Relaxed crystal structures

Ba2Y2CuPtO8 (Pnma), relaxed in r2SCAN+U:
{"group": "Pnma", "cell": {"a": 13.22, "b": 5.682, "c": 10.336}, "sites": [["Ba", "4c", 0.0768, 0.25, 0.0903], ["Ba", "4c", 0.2928, 0.25, 0.8125], ["Y", "4c", 0.083, 0.25, 0.4845], ["Y", "4c", 0.3578, 0.25, 0.1872], ["Cu", "4c", 0.0392, 0.25, 0.7676], ["Pt", "4c", 0.3062, 0.25, 0.4664], ["O", "4c", 0.2045, 0.25, 0.3141], ["O", "4c", 0.4109, 0.25, 0.608], ["O", "8d", 0.0077, 0.0079, 0.637], ["O", "8d", 0.1136, 0.5069, 0.8623], ["O", "8d", 0.2179, 0.0101, 0.5558]]}

YCu3Ru4O12 (Im-3), relaxed in r2SCAN+U:
{"group": "Im-3", "cell": {"a": 7.454}, "sites": [["Y", "2a", 0, 0, 0], ["Cu", "6b", 0, 0.5, 0.5], ["Ru", "8c", 0.25, 0.25, 0.25], ["O", "24g", 0, 0.1719, 0.3004]]}

CuRu3O8 (Cmmm), relaxed in r2SCAN+U:
{"group": "Cmmm", "cell": {"a": 6.355, "b": 6.352, "c": 6.182}, "sites": [["Cu", "2a", 0, 0, 0], ["Ru", "2d", 0, 0, 0.5], ["Ru", "4l", 0, 0.5, 0.2483], ["O", "4g", 0.3065, 0, 0], ["O", "4h", 0.3046, 0, 0.5], ["O", "8n", 0, 0.2044, 0.2687]]}

Cu3Os4O12 (Im-3), relaxed in r2SCAN+U:
{"group": "Im-3", "cell": {"a": 7.399}, "sites": [["Cu", "6b", 0, 0.5, 0.5], ["Os", "8c", 0.25, 0.25, 0.25], ["O", "24g", 0, 0.1844, 0.3101]]}

CaCu3Al2Os2O12 (Pn-3), relaxed in r2SCAN+U:
{"group": "Pn-3", "origin": 2, "cell": {"a": 7.305}, "sites": [["Ca", "2a", 0.25, 0.25, 0.25], ["Cu", "6d", 0.25, 0.75, 0.75], ["Al", "4b", 0, 0, 0], ["Os", "4c", 0.5, 0.5, 0.5], ["O", "24h", 0.2463, 0.4316, 0.5522]]}

CaCu3Al2Os2O12 (Pn-3), no spin, relaxed in r2SCAN+U:
{"group": "Pn-3", "origin": 2, "cell": {"a": 7.285}, "sites": [["Ca", "2a", 0.25, 0.25, 0.25], ["Cu", "6d", 0.25, 0.75, 0.75], ["Al", "4b", 0, 0, 0], ["Os", "4c", 0.5, 0.5, 0.5], ["O", "24h", 0.247, 0.4326, 0.55]]}

CaCu3Os4O12 (Im-3), relaxed in r2SCAN+U:
{"group": "Im-3", "cell": {"a": 7.488}, "sites": [["Ca", "2a", 0, 0, 0], ["Cu", "6b", 0, 0.5, 0.5], ["Os", "8c", 0.25, 0.25, 0.25], ["O", "24g", 0, 0.1786, 0.3027]]}

NaCu3Os4O12 (Im-3), relaxed in r2SCAN+U:
{"group": "Im-3", "cell": {"a": 7.447}, "sites": [["Na", "2a", 0, 0, 0], ["Cu", "6b", 0, 0.5, 0.5], ["Os", "8c", 0.25, 0.25, 0.25], ["O", "24g", 0, 0.1811, 0.3075]]}

Cu3Re4O12 (Im-3), relaxed in r2SCAN+U:
{"group": "Im-3", "cell": {"a": 7.426}, "sites": [["Cu", "6b", 0, 0.5, 0.5], ["Re", "8c", 0.25, 0.25, 0.25], ["O", "24g", 0, 0.1883, 0.3046]]}

Cu3Ir4O12 (Im-3), relaxed in r2SCAN+U:
{"group": "Im-3", "cell": {"a": 7.408}, "sites": [["Cu", "6b", 0, 0.5, 0.5], ["Ir", "8c", 0.25, 0.25, 0.25], ["O", "24g", 0, 0.1822, 0.3135]]}

Cu3Ru2Ta2O12 (Pn-3), relaxed in r2SCAN+U:
{"group": "Pn-3", "origin": 2, "cell": {"a": 7.447}, "sites": [["Cu", "6d", 0.25, 0.75, 0.75], ["Ta", "4b", 0, 0, 0], ["Ru", "4c", 0.5, 0.5, 0.5], ["O", "24h", 0.2505, 0.4327, 0.5618]]}

CuOs3O8 (Cmmm), relaxed in r2SCAN+U:
{"group": "Cmmm", "cell": {"a": 6.36, "b": 6.366, "c": 6.309}, "sites": [["Cu", "2a", 0, 0, 0], ["Os", "2d", 0, 0, 0.5], ["Os", "4l", 0, 0.5, 0.2482], ["O", "4g", 0.3103, 0, 0], ["O", "4h", 0.3064, 0, 0.5], ["O", "8n", 0, 0.2059, 0.2733]]}

Cu3Ge2Os2O12 (Pn-3), relaxed in r2SCAN+U:
{"group": "Pn-3", "origin": 2, "cell": {"a": 7.277}, "sites": [["Cu", "6d", 0.25, 0.75, 0.75], ["Ge", "4b", 0, 0, 0], ["Os", "4c", 0.5, 0.5, 0.5], ["O", "24h", 0.2455, 0.4368, 0.5595]]}

Cu3Os4O12 (Im-3), relaxed in r2SCAN:
{"group": "Im-3", "cell": {"a": 7.388}, "sites": [["Cu", "6b", 0, 0.5, 0.5], ["Os", "8c", 0.25, 0.25, 0.25], ["O", "24g", 0, 0.1829, 0.311]]}

Cu3Os4O12 (P2/m), relaxed in r2SCAN+U:
{"group": "P2/m", "cell": {"a": 4.694, "b": 9.212, "c": 4.671, "beta": 90.91}, "sites": [["Cu", "1a", 0, 0, 0], ["Cu", "1h", 0.5, 0.5, 0.5], ["Cu", "1c", 0, 0, 0.5], ["Os", "2i", 0, 0.3335, 0], ["Os", "2l", 0.5, 0.1782, 0.5], ["O", "2m", 0.3396, 0, 0.2905], ["O", "2n", 0.8244, 0.5, 0.1885], ["O", "4o", 0.2971, 0.3259, 0.2823], ["O", "4o", 0.7962, 0.1877, 0.2153]]}

Cu3Os4O12 (C2/m), relaxed in r2SCAN+U:
{"group": "C2/m", "cell": {"a": 5.278, "b": 8.884, "c": 10.479, "beta": 103.02}, "sites": [["Cu", "2a", 0, 0, 0], ["Cu", "4h", 0, 0.1898, 0.5], ["Os", "8j", 0.0521, 0.3335, 0.2104], ["O", "4i", 0.6588, 0, 0.117], ["O", "8j", 0.1899, 0.171, 0.113], ["O", "4i", 0.4917, 0, 0.3153], ["O", "8j", 0.907, 0.1922, 0.32]]}
